Relaxed structures: Zn0.5Cd0.5S/ZnSe on ZnSe(110)

Each layer is strained to the substrate's lattice, and an alloy is one quasirandom cell.

A superlattice of the two layers (Cd16S32Se32Zn48), relaxed in r2SCAN:
128
Lattice="7.9861 0 0 0 11.294 0 0 0 31.7548" pbc="T T T"
S 6.107 9.904 0.911
S 1.996 4.241 0.996
S 5.991 4.288 0.982
Zn 0.023 5.548 1.038
Zn 3.969 5.556 0.978
S 1.871 9.799 1.035
Cd 3.96 11.248 0.997
Zn 0.023 11.262 0.987
S -0.001 1.49 2.776
Zn 6.022 2.829 2.822
S 3.875 6.982 2.819
S 3.989 1.627 2.903
Zn 1.959 2.825 2.879
Zn 1.957 8.321 2.863
Cd 6.033 8.308 2.873
S 0.122 6.857 2.979
S 6.104 4.155 4.741
Cd 0.038 0.019 4.843
S 1.987 9.692 4.75
Cd 3.936 0.011 4.851
S 1.863 4.027 4.906
Zn 0.032 5.477 4.882
Cd 3.941 5.477 4.858
S 5.981 9.834 4.881
S 3.868 1.492 6.887
Zn 1.956 2.812 6.925
Cd 6.028 2.814 6.893
S 7.981 6.719 6.872
Cd 1.946 8.336 6.885
Cd 6.033 8.334 6.903
S 0.123 1.363 6.986
S 3.989 6.854 6.977
S 1.992 4.183 8.843
S 6.104 9.955 8.847
Zn 0.027 0 8.88
S 5.979 4.303 8.948
Zn 0.028 5.504 8.878
Zn 3.951 5.524 8.877
S 1.855 9.817 8.945
Cd 3.94 11.271 8.913
S 7.982 1.506 10.678
S 3.867 6.985 10.693
S 3.989 1.627 10.838
Zn 1.959 2.826 10.764
Zn 6.018 2.832 10.756
S 0.124 6.846 10.811
Zn 1.951 8.326 10.752
Cd 6.033 8.309 10.778
S 1.984 9.709 12.623
Cd 0.033 0.018 12.732
S 6.098 4.168 12.663
Zn 0.033 5.487 12.747
Cd 3.937 0.009 12.789
S 1.871 4.031 12.787
Cd 3.94 5.497 12.752
S 5.98 9.84 12.781
S 7.981 6.79 14.706
Zn 1.961 2.777 14.782
Cd 5.995 2.797 14.786
Cd 1.96 8.38 14.768
Cd 6.017 8.376 14.828
S 0.104 1.377 14.874
S 3.864 1.425 14.884
S 3.987 6.892 14.86
Zn 0.02 0.105 16.815
Zn 3.959 0.113 16.803
Se 1.989 4.233 16.772
Zn 0.017 5.67 16.751
Zn 3.961 5.677 16.82
Se 5.982 4.323 16.908
Se 1.987 9.963 16.862
Se 5.983 10.021 16.866
Se 7.98 7.121 18.748
Se 3.982 1.483 18.828
Se 7.979 1.483 18.832
Zn 1.985 2.89 18.815
Se 3.98 7.127 18.798
Zn 1.983 8.535 18.842
Zn 5.982 8.545 18.816
Zn 5.98 2.884 18.868
Zn 3.991 0.056 20.81
Zn 7.981 0.058 20.819
Se 1.993 4.315 20.8
Se 5.989 4.314 20.841
Zn 3.991 5.724 20.804
Zn 7.983 5.727 20.771
Se 1.992 9.942 20.834
Se 5.988 9.937 20.823
Se 0.01 1.478 22.811
Se 4 1.483 22.796
Zn 2.002 2.896 22.798
Zn 6.002 2.89 22.828
Se 0.008 7.116 22.794
Se 4 7.122 22.812
Zn 2.001 8.528 22.829
Zn 6.001 8.527 22.819
Zn 0.021 0.062 24.806
Zn 4.007 0.064 24.784
Se 2.012 4.295 24.805
Se 6.008 4.3 24.821
Zn 0.021 5.709 24.799
Zn 4.008 5.707 24.807
Se 2.013 9.944 24.821
Se 6.006 9.949 24.804
Se 0.02 1.471 26.804
Se 4.011 1.471 26.776
Zn 2.017 2.884 26.808
Zn 6.009 2.882 26.815
Se 0.021 7.131 26.794
Se 4.011 7.127 26.799
Zn 2.018 8.54 26.828
Zn 6.009 8.536 26.799
Zn 0.017 0.061 28.798
Zn 4.01 0.06 28.767
Se 2.008 4.312 28.795
Se 6.008 4.308 28.798
Zn 0.015 5.716 28.782
Zn 4.01 5.722 28.796
Se 2.012 9.93 28.844
Se 6.006 9.932 28.804
Se 3.998 1.56 30.686
Se 0.01 1.471 30.794
Zn 1.979 2.928 30.816
Zn 6.018 2.935 30.828
Se 0.003 7.049 30.832
Se 4.001 7.102 30.816
Zn 1.975 8.501 30.847
Zn 6.021 8.513 30.805
